Relaxed structures from a DFT study of Ti on La's site in La2O3 (P-3m1)

They can include metastable forms and reference structures, such as a clean host or a free molecule. Learned potentials proposed many of the starting structures, and made any amorphous part.

A periodic cell (La47O72Ti, charge +2, net moment 1 μB), relaxed in HSE06:
120
Lattice="0 13.5758 0 11.757 -6.7879 0 0 -6.7879 -12.2783" pbc="T T T"
O 5.891 -7.937 -11.42
O 9.796 -7.917 -11.385
Ti 1.96 -5.644 -11.429
O 7.817 -4.539 -11.372
O 11.751 -4.496 -11.357
O 1.96 -1.135 -11.38
O 5.881 -1.129 -11.385
O 9.786 -1.149 -11.42
O 7.86 2.249 -11.372
O 3.927 2.291 -11.357
O 1.96 6.109 -11.262
O 0.415 -4.7 -11.208
O 3.504 -4.7 -11.208
La 7.83 -9.059 -10.738
La 11.731 -9.019 -10.727
La 5.845 -5.699 -10.674
La 9.784 -5.642 -10.727
La 7.847 -2.271 -10.738
La 3.946 -2.231 -10.726
La 11.748 -2.203 -10.689
La 1.96 1.146 -10.735
La 5.893 1.146 -10.727
La 9.833 1.089 -10.674
La 3.929 4.585 -10.689
O 9.907 -10.252 -9.292
O 5.771 -3.464 -9.292
O 1.96 3.556 -9.285
O 7.8 -6.78 -9.23
O 9.819 -3.379 -9.214
O 0.012 -0.063 -9.239
O 3.908 -0.063 -9.239
O 7.877 0.008 -9.23
O 5.858 3.409 -9.215
O 4.22 -6.906 -9.074
O 1.96 -3.273 -9.12
O 11.458 -0.118 -9.074
La 9.835 -7.937 -7.704
La 3.963 -4.618 -7.706
La 7.843 -4.546 -7.675
La 11.724 -4.481 -7.697
La 5.842 -1.149 -7.704
La 9.772 -1.134 -7.665
La 1.96 -1.047 -7.674
La 7.834 2.242 -7.675
La 11.714 2.17 -7.706
La 3.954 2.307 -7.697
La 1.96 5.667 -7.733
La 5.906 5.654 -7.665
O 9.806 -5.667 -7.058
O 0.04 -2.311 -7.08
O 3.881 -2.311 -7.079
O 5.871 1.121 -7.059
O 1.96 1.185 -7.09
O 1.96 7.914 -7.08
O 5.921 -5.645 -6.958
O 7.768 -2.3 -7.04
O 9.756 1.143 -6.958
O 0.008 4.52 -7.007
O 3.912 4.52 -7.007
O 7.91 4.488 -7.04
O 9.833 -7.929 -5.279
O 11.752 -4.52 -5.252
O 1.96 -1.094 -5.272
O 5.844 -1.141 -5.279
O 3.925 2.268 -5.252
O 1.96 5.673 -5.273
O 3.919 -4.566 -5.245
O 7.859 -4.523 -5.21
O 9.759 -1.142 -5.18
O 7.819 2.265 -5.21
O 5.919 5.646 -5.18
O 0.001 9.01 -5.245
La 5.891 -5.653 -4.555
La 9.803 -5.676 -4.606
La 0.009 -2.302 -4.637
La 3.911 -2.302 -4.637
La 7.789 -2.268 -4.588
La 5.875 1.112 -4.606
La 9.786 1.135 -4.555
La 1.96 1.159 -4.631
La 7.889 4.52 -4.588
La 0.004 4.552 -4.611
La 3.916 4.552 -4.611
La 1.96 7.896 -4.594
O 5.822 -3.357 -3.069
O 0.022 0.029 -3.054
O 3.899 0.029 -3.054
O 1.96 3.395 -3.063
O 9.855 3.431 -3.069
O 1.96 10.266 -3.069
O 9.862 -3.451 -3.002
O 7.748 0.011 -3.021
O 5.815 3.337 -3.002
O 0.027 6.747 -3.031
O 3.893 6.747 -3.031
O 7.93 6.799 -3.021
La 11.707 -4.485 -1.692
La 1.96 -1.169 -1.691
La 3.971 2.303 -1.692
La 7.882 -4.543 -1.517
La 5.86 -1.123 -1.542
La 9.796 -1.132 -1.545
La 7.796 2.245 -1.517
La 11.749 2.285 -1.516
La 1.96 5.658 -1.534
La 5.882 5.656 -1.546
La 9.817 5.664 -1.542
La 3.928 9.073 -1.516
O 1.96 1.151 -0.963
O 7.839 -2.272 -0.903
O 9.792 1.138 -0.896
O 7.838 4.516 -0.903
O 1.96 7.933 -0.876
O 5.885 7.926 -0.896
O 9.89 -5.614 -0.811
O 11.738 -2.317 -0.834
O 3.84 -2.225 -0.834
O 5.787 1.174 -0.811
O 3.94 4.47 -0.834
O 0.08 11.351 -0.834

A periodic cell (La47O72Ti, charge +1), relaxed in HSE06:
120
Lattice="0 13.5758 0 11.757 -6.7879 0 0 -6.7879 -12.2783" pbc="T T T"
Ti 1.96 -5.653 -11.482
O 5.907 -7.938 -11.434
O 9.819 -7.934 -11.372
O 7.821 -4.545 -11.37
O 11.754 -4.497 -11.369
O 1.96 -1.094 -11.434
O 5.859 -1.146 -11.372
O 9.771 -1.15 -11.434
O 7.857 2.243 -11.37
O 3.923 2.291 -11.369
O 0.383 -4.743 -11.325
O 3.537 -4.743 -11.326
O 1.96 6.104 -11.318
La 7.848 -9.064 -10.744
La 5.838 -5.703 -10.692
La 9.8 -5.66 -10.726
La 0.062 -2.277 -10.699
La 3.858 -2.276 -10.699
La 7.83 -2.275 -10.744
La 11.741 -2.202 -10.698
La 1.96 1.15 -10.737
La 5.878 1.128 -10.726
La 9.84 1.086 -10.692
La 3.936 4.586 -10.699
O 9.935 -10.273 -9.294
O 5.743 -3.485 -9.294
O 1.96 3.571 -9.309
O 7.796 -6.78 -9.225
O 9.83 -3.369 -9.231
O 0.002 -0.039 -9.237
O 3.918 -0.04 -9.237
O 7.882 0.008 -9.225
O 5.849 3.418 -9.231
O 4.2 -6.933 -9.116
O 1.96 -3.071 -9.133
O 11.478 -0.145 -9.116
La 9.817 -7.919 -7.703
La 3.915 -4.54 -7.733
La 7.82 -4.546 -7.686
La 11.731 -4.498 -7.7
La 1.96 -1.137 -7.696
La 5.86 -1.131 -7.703
La 9.792 -1.126 -7.682
La 7.857 2.242 -7.686
La 3.947 2.289 -7.7
La 1.96 5.675 -7.748
La 5.886 5.662 -7.682
La 0.005 9.036 -7.733
O 9.79 -5.656 -7.059
O 7.784 -2.298 -7.055
O 5.888 1.131 -7.059
O 1.96 1.203 -7.084
O 7.894 4.49 -7.055
O 1.96 7.924 -7.092
O 11.728 -9.067 -7.014
O 5.883 -5.629 -6.984
O 3.949 -2.279 -7.014
O 9.794 1.159 -6.984
O 0.02 4.515 -7.013
O 3.901 4.515 -7.013
O 9.79 -7.913 -5.264
O 11.743 -4.527 -5.253
O 5.887 -1.125 -5.264
O 3.935 2.261 -5.253
O 1.96 5.683 -5.279
O 3.903 -4.543 -5.243
O 7.839 -4.523 -5.227
O 1.96 -1.118 -5.226
O 9.775 -1.136 -5.204
O 7.838 2.265 -5.226
O 5.903 5.652 -5.204
O 0.017 9.033 -5.242
La 1.96 1.152 -4.655
La 11.741 -9.065 -4.622
La 5.87 -5.65 -4.578
La 9.786 -5.668 -4.606
La 3.936 -2.277 -4.623
La 7.816 -2.266 -4.594
La 5.891 1.12 -4.606
La 9.808 1.137 -4.578
La 0.014 4.545 -4.62
La 3.907 4.545 -4.62
La 7.861 4.522 -4.593
La 1.96 7.91 -4.603
O 11.744 -6.774 -3.066
O 5.844 -3.366 -3.061
O 3.933 0.013 -3.066
O 1.959 3.397 -3.102
O 9.833 3.422 -3.061
O 9.849 -3.443 -3.024
O 7.778 0.012 -3.025
O 5.828 3.345 -3.024
O 0.021 6.753 -3.04
O 3.899 6.754 -3.04
O 7.9 6.801 -3.025
O 1.96 10.244 -3.036
La 11.7 -4.496 -1.695
La 1.96 -1.189 -1.709
La 3.978 2.291 -1.693
La 5.876 -1.126 -1.552
La 1.96 5.663 -1.553
La 9.801 5.663 -1.552
La 7.859 -4.548 -1.523
La 9.816 -1.141 -1.527
La 7.819 2.24 -1.523
La 11.755 2.285 -1.524
La 5.861 5.647 -1.527
La 3.922 9.072 -1.524
O 1.96 1.133 -1.019
O 7.853 -2.277 -0.902
O 3.851 -2.224 -0.85
O 9.802 1.128 -0.887
O 0.003 4.455 -0.852
O 3.918 4.456 -0.852
O 7.825 4.511 -0.902
O 1.96 7.942 -0.892
O 5.876 7.916 -0.887
O 0.069 11.352 -0.85
O 9.864 -5.621 -0.837
O 5.815 1.167 -0.837

A periodic cell (La47O72Ti, net moment 1 μB), relaxed in HSE06:
120
Lattice="0 13.5758 0 11.757 -6.7879 0 0 -6.7879 -12.2783" pbc="T T T"
O 5.897 -7.93 -11.422
O 9.822 -7.941 -11.375
Ti 2.01 -5.682 -11.354
O 0.255 -4.669 -11.38
O 3.629 -4.667 -11.358
O 7.819 -4.543 -11.371
O 11.755 -4.499 -11.378
O 1.958 -1.104 -11.427
O 5.86 -1.144 -11.377
O 9.779 -1.143 -11.424
O 7.867 2.245 -11.37
O 3.921 2.292 -11.374
O 1.943 5.99 -11.359
La 7.846 -9.06 -10.738
La 5.825 -5.683 -10.709
La 9.802 -5.662 -10.728
La 0.059 -2.322 -10.73
La 3.867 -2.287 -10.717
La 7.832 -2.271 -10.738
La 1.959 1.146 -10.735
La 5.881 1.131 -10.728
La 9.88 1.111 -10.723
La 0 4.584 -10.716
La 3.915 4.587 -10.714
O 9.9 -10.247 -9.268
O 5.772 -3.461 -9.279
O 1.958 3.533 -9.292
O 7.818 -6.787 -9.216
O 9.812 -3.385 -9.222
O 0.001 0.011 -9.209
O 3.913 -0.009 -9.228
O 7.842 -0.012 -9.199
O 5.862 3.408 -9.225
O 4.155 -6.914 -9.131
O 1.959 -3.107 -9.125
O 11.516 -0.135 -9.114
La 9.811 -7.918 -7.702
La 3.911 -4.527 -7.737
La 7.828 -4.545 -7.688
La 11.734 -4.512 -7.697
La 1.958 -1.134 -7.701
La 5.874 -1.127 -7.701
La 9.798 -1.124 -7.69
La 7.853 2.244 -7.694
La 3.939 2.282 -7.699
La 1.951 5.676 -7.744
La 5.875 5.663 -7.693
La 0.009 9.045 -7.741
O 1.961 1.194 -7.058
O 7.876 4.496 -7.053
O 1.96 7.928 -7.09
O 11.732 -9.057 -7.016
O 9.791 -5.657 -7.039
O 5.879 -5.632 -7.003
O 3.946 -2.268 -7.019
O 7.799 -2.299 -7.046
O 5.882 1.134 -7.048
O 9.797 1.157 -7
O 0.017 4.511 -7.01
O 3.897 4.516 -7.019
O 9.784 -7.916 -5.258
O 3.907 -4.534 -5.257
O 5.895 -1.127 -5.261
O 1.956 5.687 -5.277
O 0.013 9.042 -5.257
O 7.836 -4.531 -5.23
O 11.746 -4.53 -5.241
O 1.961 -1.115 -5.233
O 9.784 -1.129 -5.216
O 3.93 2.262 -5.248
O 7.839 2.261 -5.236
O 5.89 5.655 -5.224
La 11.747 -9.054 -4.614
La 5.866 -5.652 -4.589
La 9.792 -5.666 -4.588
La 3.934 -2.266 -4.615
La 7.832 -2.272 -4.593
La 1.96 1.149 -4.631
La 5.886 1.122 -4.597
La 9.81 1.141 -4.589
La 0.013 4.537 -4.606
La 3.9 4.54 -4.614
La 7.845 4.519 -4.599
La 1.959 7.924 -4.608
O 11.73 -6.803 -3.082
O 5.851 -3.375 -3.061
O 3.959 -0.005 -3.086
O 1.973 3.429 -3.115
O 9.82 3.407 -3.062
O 0.017 6.781 -3.052
O 3.906 6.775 -3.052
O 1.962 10.214 -3.056
O 9.805 -3.415 -3.046
O 7.795 0.009 -3.027
O 5.858 3.365 -3.043
O 7.868 6.787 -3.035
La 1.957 -1.151 -1.651
La 11.74 -4.518 -1.609
La 5.877 -1.126 -1.554
La 3.944 2.28 -1.642
La 1.963 5.67 -1.56
La 9.796 5.654 -1.558
La 7.854 -4.54 -1.532
La 9.808 -1.14 -1.537
La 7.821 2.245 -1.53
La 5.869 5.651 -1.537
La -0.001 9.066 -1.535
La 3.921 9.072 -1.533
O 1.965 1.135 -1.057
O 9.836 -5.641 -0.873
O 7.847 -2.273 -0.893
O 3.87 -2.231 -0.864
O 9.799 1.128 -0.886
O 5.829 1.158 -0.854
O 0.006 4.489 -0.886
O 3.918 4.484 -0.873
O 7.827 4.512 -0.894
O 1.962 7.94 -0.89
O 5.877 7.92 -0.886
O 0.045 11.339 -0.871

A periodic cell (La47O72Ti, charge +2, net moment 1 μB), relaxed in DD-r2SCAN (22.5% exact exchange):
120
Lattice="0 13.59 0 11.7693 -6.795 0 0 -6.795 -12.2225" pbc="T T T"
O 5.894 -7.941 -11.365
Ti 1.961 -5.651 -11.368
O 9.798 -1.146 -11.365
O 9.807 -7.925 -11.328
O 7.823 -4.544 -11.317
O 11.761 -4.499 -11.302
O 1.961 -1.141 -11.319
O 5.885 -1.13 -11.328
O 3.931 2.296 -11.302
O 7.869 2.251 -11.317
O 0.419 -4.705 -11.15
O 3.504 -4.706 -11.151
O 1.961 6.116 -11.21
La 7.837 -9.067 -10.681
La 11.741 -9.028 -10.673
La 9.794 -5.647 -10.673
La 7.855 -2.272 -10.681
La 3.951 -2.233 -10.673
La 5.898 1.148 -10.673
La 1.961 1.151 -10.677
La 5.849 -5.702 -10.626
La 11.761 -2.204 -10.638
La 9.844 1.093 -10.626
La 3.931 4.591 -10.638
O 9.905 -10.258 -9.249
O 7.808 -6.791 -9.188
O 5.787 -3.463 -9.249
O 9.825 -3.376 -9.175
O 0.012 -0.052 -9.197
O 3.911 -0.052 -9.197
O 7.884 0.004 -9.187
O 5.867 3.419 -9.175
O 1.961 3.543 -9.243
O 1.962 -3.287 -9.083
O 4.201 -6.91 -9.032
O 11.491 -0.115 -9.032
La 9.841 -7.944 -7.677
La 3.965 -4.625 -7.678
La 11.739 -4.485 -7.671
La 5.851 -1.149 -7.677
La 11.727 2.17 -7.678
La 3.953 2.31 -7.671
La 1.961 5.684 -7.709
La 7.849 -4.548 -7.65
La 9.781 -1.136 -7.633
La 1.961 -1.045 -7.646
La 7.843 2.246 -7.65
La 5.911 5.659 -7.633
O 0.041 -2.312 -7.059
O 3.881 -2.312 -7.059
O 1.961 1.186 -7.057
O 9.815 -5.671 -7.034
O 7.778 -2.301 -7.01
O 5.877 1.123 -7.034
O 0.009 4.525 -6.982
O 3.914 4.525 -6.982
O 7.914 4.494 -7.01
O 1.961 7.929 -7.044
O 5.926 -5.652 -6.934
O 9.766 1.143 -6.934
O 9.842 -7.937 -5.252
O 5.85 -1.142 -5.252
O 3.926 -4.567 -5.218
O 7.865 -4.528 -5.185
O 11.763 -4.523 -5.222
O 1.961 -1.096 -5.242
O 9.771 -1.141 -5.154
O 11.767 2.228 -5.218
O 3.929 2.272 -5.222
O 7.827 2.267 -5.185
O 1.961 5.683 -5.245
O 5.921 5.654 -5.154
La 9.811 -5.68 -4.584
La 0.007 -2.302 -4.614
La 3.915 -2.302 -4.614
La 7.801 -2.271 -4.56
La 5.881 1.115 -4.584
La 1.961 1.16 -4.605
La 7.891 4.524 -4.56
La 0.005 4.558 -4.587
La 3.918 4.558 -4.587
La 1.961 7.911 -4.565
La 5.897 -5.658 -4.529
La 9.795 1.137 -4.529
O 5.835 -3.362 -3.05
O 9.858 3.433 -3.05
O 1.961 10.263 -3.057
O 9.862 -3.445 -2.995
O 0.022 0.026 -3.04
O 3.901 0.026 -3.04
O 7.763 0.01 -3.01
O 5.83 3.35 -2.995
O 1.961 3.4 -3.047
O 0.026 6.759 -3.015
O 3.897 6.759 -3.015
O 7.929 6.805 -3.01
La 11.721 -4.489 -1.686
La 1.961 -1.168 -1.685
La 3.971 2.306 -1.686
La 7.885 -4.543 -1.518
La 5.864 -1.125 -1.542
La 9.802 -1.131 -1.547
La 7.807 2.252 -1.518
La 11.763 2.285 -1.517
La 1.961 5.664 -1.53
La 5.89 5.664 -1.547
La 9.828 5.67 -1.542
La 3.93 9.08 -1.517
O 1.961 1.154 -0.954
O 7.845 -2.272 -0.901
O 9.801 1.14 -0.897
O 7.847 4.523 -0.902
O 1.961 7.939 -0.873
O 5.891 7.935 -0.897
O 9.901 -5.617 -0.814
O 11.749 -2.321 -0.834
O 3.843 -2.227 -0.835
O 5.792 1.178 -0.814
O 3.943 4.474 -0.834
O 0.08 11.363 -0.835

A periodic cell (La47O72Ti, charge +1), relaxed in DD-r2SCAN (22.5% exact exchange):
120
Lattice="0 13.59 0 11.7693 -6.795 0 0 -6.795 -12.2225" pbc="T T T"
O 5.906 -7.943 -11.375
Ti 1.961 -5.659 -11.412
O 1.961 -1.102 -11.373
O 9.784 -1.148 -11.375
O 9.829 -7.941 -11.314
O 0.383 -4.75 -11.266
O 3.538 -4.749 -11.266
O 7.826 -4.55 -11.313
O 11.764 -4.501 -11.31
O 5.862 -1.146 -11.314
O 7.865 2.245 -11.313
O 3.926 2.294 -11.31
O 1.961 6.112 -11.259
La 7.854 -9.071 -10.684
La 9.807 -5.665 -10.67
La 7.837 -2.276 -10.684
La 1.961 1.149 -10.676
La 5.883 1.13 -10.67
La 5.842 -5.705 -10.641
La 0.057 -2.281 -10.646
La 3.864 -2.281 -10.646
La 11.754 -2.205 -10.646
La 9.849 1.09 -10.641
La 3.936 4.59 -10.646
O 9.929 -10.273 -9.25
O 5.761 -3.478 -9.25
O 1.961 3.556 -9.262
O 7.801 -6.791 -9.185
O 9.834 -3.369 -9.189
O 0.006 -0.039 -9.193
O 3.915 -0.039 -9.193
O 7.889 0.004 -9.185
O 5.857 3.426 -9.189
O 4.179 -6.929 -9.068
O 1.961 -3.103 -9.08
O 11.512 -0.134 -9.068
La 9.824 -7.929 -7.674
La 3.909 -4.548 -7.706
La 7.825 -4.547 -7.659
La 11.745 -4.504 -7.672
La 1.961 -1.14 -7.66
La 5.866 -1.134 -7.674
La 7.865 2.248 -7.659
La 3.945 2.291 -7.672
La 1.961 5.689 -7.72
La 0.012 9.042 -7.706
La 9.801 -1.126 -7.648
La 5.89 5.669 -7.648
O 1.961 1.199 -7.051
O 11.738 -9.076 -6.986
O 9.799 -5.662 -7.034
O 5.888 -5.634 -6.959
O 3.952 -2.281 -6.986
O 7.794 -2.298 -7.024
O 5.892 1.133 -7.034
O 9.803 1.161 -6.959
O 0.019 4.519 -6.986
O 3.903 4.519 -6.986
O 7.897 4.497 -7.024
O 1.961 7.932 -7.047
O 9.798 -7.921 -5.233
O 3.908 -4.547 -5.213
O 7.846 -4.528 -5.2
O 11.754 -4.532 -5.222
O 1.961 -1.123 -5.194
O 5.892 -1.126 -5.233
O 9.786 -1.136 -5.178
O 3.937 2.263 -5.222
O 7.844 2.267 -5.2
O 1.961 5.688 -5.245
O 5.905 5.659 -5.178
O 0.014 9.043 -5.213
La 11.751 -9.077 -4.596
La 5.875 -5.655 -4.551
La 9.794 -5.673 -4.583
La 3.94 -2.282 -4.596
La 7.827 -2.269 -4.563
La 5.897 1.122 -4.583
La 9.816 1.14 -4.551
La 1.961 1.15 -4.625
La 7.864 4.526 -4.563
La 0.012 4.55 -4.594
La 3.909 4.55 -4.594
La 1.961 7.922 -4.57
O 1.961 3.396 -3.079
O 11.76 -6.781 -3.048
O 5.854 -3.372 -3.042
O 9.848 -3.438 -3.014
O 3.93 0.014 -3.048
O 7.792 0.011 -3.011
O 5.842 3.357 -3.014
O 9.837 3.423 -3.042
O 0.017 6.764 -3.021
O 3.904 6.764 -3.021
O 7.898 6.806 -3.011
O 1.961 10.242 -3.023
La 11.715 -4.503 -1.687
La 1.961 -1.187 -1.701
La 3.976 2.292 -1.687
La 7.863 -4.548 -1.522
La 5.88 -1.127 -1.549
La 9.822 -1.14 -1.527
La 7.828 2.247 -1.522
La 11.767 2.283 -1.521
La 1.961 5.667 -1.548
La 5.868 5.655 -1.527
La 9.811 5.668 -1.549
La 3.923 9.078 -1.521
O 1.961 1.134 -1.003
O 7.856 -2.276 -0.898
O 9.809 1.131 -0.884
O 7.834 4.519 -0.898
O 1.961 7.946 -0.887
O 5.881 7.926 -0.884
O 9.872 -5.625 -0.838
O 3.853 -2.226 -0.849
O 5.818 1.17 -0.838
O 0 4.458 -0.849
O 3.921 4.458 -0.85
O 0.068 11.364 -0.849

A periodic cell (La47O72Ti, net moment 1 μB), relaxed in DD-r2SCAN (22.5% exact exchange):
120
Lattice="0 13.59 0 11.7693 -6.795 0 0 -6.795 -12.2225" pbc="T T T"
O 5.898 -7.935 -11.364
O 1.96 -1.112 -11.367
O 9.793 -1.141 -11.367
O 9.832 -7.948 -11.319
Ti 2.013 -5.69 -11.275
O 0.257 -4.675 -11.316
O 3.633 -4.674 -11.295
O 7.826 -4.546 -11.316
O 11.767 -4.505 -11.32
O 5.866 -1.144 -11.321
O 7.874 2.249 -11.316
O 3.925 2.293 -11.316
O 1.945 5.994 -11.295
La 7.853 -9.068 -10.681
La 5.832 -5.686 -10.657
La 9.811 -5.669 -10.673
La 0.055 -2.323 -10.675
La 3.874 -2.29 -10.663
La 7.841 -2.271 -10.68
La 1.96 1.144 -10.676
La 5.888 1.133 -10.673
La 9.887 1.113 -10.67
La 0 4.586 -10.663
La 3.918 4.589 -10.66
O 9.896 -10.248 -9.224
O 7.822 -6.795 -9.179
O 5.792 -3.455 -9.235
O 9.821 -3.383 -9.182
O 0.005 0.001 -9.17
O 3.914 -0.014 -9.186
O 7.858 -0.011 -9.164
O 5.869 3.416 -9.185
O 1.959 3.517 -9.243
O 4.134 -6.909 -9.084
O 1.962 -3.14 -9.074
O 11.551 -0.125 -9.067
La 9.821 -7.929 -7.673
La 3.906 -4.537 -7.712
La 7.834 -4.547 -7.661
La 11.75 -4.515 -7.669
La 1.959 -1.137 -7.666
La 5.878 -1.131 -7.672
La 9.808 -1.125 -7.657
La 7.863 2.249 -7.668
La 3.939 2.284 -7.671
La 1.953 5.688 -7.716
La 5.88 5.669 -7.66
La 0.016 9.049 -7.716
O 11.744 -9.069 -6.989
O 9.801 -5.663 -7.017
O 5.885 -5.638 -6.979
O 3.949 -2.272 -6.991
O 7.809 -2.297 -7.017
O 5.888 1.136 -7.025
O 1.963 1.189 -7.029
O 9.806 1.159 -6.975
O 0.016 4.516 -6.983
O 3.901 4.52 -6.992
O 7.881 4.504 -7.024
O 1.962 7.934 -7.046
O 9.796 -7.924 -5.228
O 3.912 -4.539 -5.228
O 7.844 -4.535 -5.205
O 11.759 -4.535 -5.214
O 1.962 -1.121 -5.203
O 5.898 -1.127 -5.232
O 9.795 -1.13 -5.19
O 3.933 2.263 -5.219
O 7.847 2.264 -5.211
O 1.958 5.689 -5.244
O 5.894 5.663 -5.198
O 0.012 9.051 -5.228
La 11.758 -9.068 -4.587
La 5.872 -5.656 -4.563
La 9.801 -5.67 -4.566
La 3.937 -2.272 -4.589
La 7.84 -2.273 -4.566
La 1.961 1.147 -4.601
La 5.892 1.125 -4.575
La 9.819 1.143 -4.563
La 0.011 4.54 -4.579
La 3.906 4.544 -4.587
La 7.851 4.525 -4.571
La 1.961 7.932 -4.577
O 11.749 -6.806 -3.064
O 3.954 -0.003 -3.067
O 1.972 3.423 -3.091
O 5.859 -3.379 -3.045
O 9.811 -3.414 -3.037
O 7.807 0.009 -3.017
O 5.869 3.375 -3.034
O 9.827 3.409 -3.047
O 0.014 6.787 -3.034
O 3.912 6.782 -3.035
O 7.872 6.795 -3.024
O 1.963 10.215 -3.042
La 11.758 -4.526 -1.603
La 1.958 -1.147 -1.643
La 5.881 -1.127 -1.552
La 3.942 2.279 -1.634
La 1.964 5.673 -1.555
La 9.808 5.661 -1.555
La 7.861 -4.542 -1.532
La 9.817 -1.141 -1.537
La 7.831 2.25 -1.53
La 5.876 5.657 -1.537
La 0 9.073 -1.533
La 3.923 9.078 -1.531
O 1.968 1.133 -1.036
O 9.846 -5.646 -0.873
O 7.851 -2.273 -0.892
O 3.873 -2.235 -0.863
O 9.808 1.13 -0.885
O 5.835 1.16 -0.855
O 0.004 4.491 -0.884
O 3.923 4.486 -0.871
O 7.837 4.52 -0.893
O 1.963 7.944 -0.887
O 5.883 7.929 -0.885
O 0.045 11.349 -0.87

A periodic cell (La47O72Ti, charge +2, net moment 1 μB), relaxed in r2SCAN:
120
Lattice="0 13.632 0 11.8057 -6.816 0 0 -6.816 -12.2535" pbc="T T T"
O 5.915 -7.965 -11.394
O 9.839 -7.952 -11.359
Ti 1.967 -5.669 -11.379
O 1.967 -1.132 -11.356
O 5.901 -1.136 -11.359
O 9.826 -1.15 -11.394
O 7.847 -4.56 -11.347
O 11.796 -4.514 -11.332
O 3.944 2.302 -11.331
O 7.893 2.256 -11.348
O 0.407 -4.721 -11.169
O 3.526 -4.721 -11.166
O 1.967 6.126 -11.233
La 7.865 -9.097 -10.708
La 11.79 -9.058 -10.692
La 5.87 -5.72 -10.651
La 9.825 -5.669 -10.699
La 7.876 -2.281 -10.708
La 3.95 -2.242 -10.692
La 11.795 -2.213 -10.664
La 5.915 1.147 -10.699
La 9.871 1.095 -10.651
La 1.967 1.157 -10.701
La 3.945 4.603 -10.663
O 9.931 -10.288 -9.27
O 5.81 -3.471 -9.27
O 1.967 3.552 -9.269
O 7.831 -6.812 -9.211
O 9.856 -3.387 -9.199
O 0.004 -0.054 -9.222
O 3.93 -0.054 -9.222
O 7.91 0.004 -9.211
O 5.885 3.429 -9.199
O 4.211 -6.936 -9.056
O 1.967 -3.247 -9.092
O 11.529 -0.119 -9.056
La 9.865 -7.965 -7.698
La 3.965 -4.627 -7.711
La 7.868 -4.559 -7.67
La 11.773 -4.504 -7.696
La 1.968 -1.073 -7.674
La 5.876 -1.149 -7.697
La 9.816 -1.137 -7.654
La 11.775 2.189 -7.711
La 3.968 2.312 -7.696
La 7.873 2.257 -7.67
La 1.968 5.699 -7.734
La 5.925 5.679 -7.655
O 9.841 -5.686 -7.051
O 0.025 -2.316 -7.065
O 3.911 -2.316 -7.064
O 5.9 1.13 -7.051
O 1.968 1.176 -7.09
O 1.968 7.951 -7.067
O 5.936 -5.664 -6.957
O 7.806 -2.305 -7.024
O 9.804 1.151 -6.956
O 0.011 4.535 -7.001
O 3.924 4.535 -7.001
O 7.935 4.512 -7.024
O 9.869 -7.957 -5.26
O 1.968 -1.109 -5.265
O 5.873 -1.141 -5.26
O 1.968 5.698 -5.26
O 3.932 -4.58 -5.234
O 7.886 -4.541 -5.197
O 11.803 -4.542 -5.243
O 9.805 -1.143 -5.167
O 3.937 2.274 -5.243
O 7.855 2.276 -5.197
O 5.936 5.673 -5.167
O 0.003 9.052 -5.234
La 9.84 -5.694 -4.594
La 0.004 -2.31 -4.62
La 3.932 -2.31 -4.62
La 7.827 -2.275 -4.568
La 5.901 1.122 -4.594
La 1.967 1.155 -4.617
La 7.914 4.542 -4.568
La 0.007 4.568 -4.599
La 3.928 4.568 -4.599
La 1.967 7.933 -4.577
La 5.91 -5.674 -4.544
La 9.831 1.142 -4.544
O 5.849 -3.372 -3.061
O 1.967 3.402 -3.059
O 9.892 3.445 -3.061
O 1.967 10.3 -3.062
O 9.898 -3.46 -3.005
O 0.032 0.027 -3.048
O 3.904 0.027 -3.048
O 7.784 0.012 -3.015
O 5.843 3.356 -3.005
O 0.029 6.78 -3.023
O 3.906 6.78 -3.023
O 7.957 6.828 -3.016
La 11.76 -4.503 -1.688
La 1.968 -1.169 -1.682
La 3.981 2.313 -1.689
La 9.837 -1.137 -1.551
La 5.903 5.679 -1.551
La 7.909 -4.561 -1.526
La 5.885 -1.128 -1.547
La 7.831 2.255 -1.526
La 11.799 2.293 -1.522
La 1.967 5.687 -1.538
La 9.856 5.688 -1.547
La 3.942 9.109 -1.522
O 7.871 -2.281 -0.908
O 9.832 1.142 -0.9
O 1.968 1.16 -0.946
O 7.87 4.535 -0.907
O 1.967 7.969 -0.877
O 5.909 7.958 -0.9
O 9.932 -5.636 -0.816
O 11.79 -2.33 -0.836
O 3.858 -2.233 -0.836
O 5.808 1.18 -0.816
O 3.95 4.486 -0.836
O 0.077 11.399 -0.836
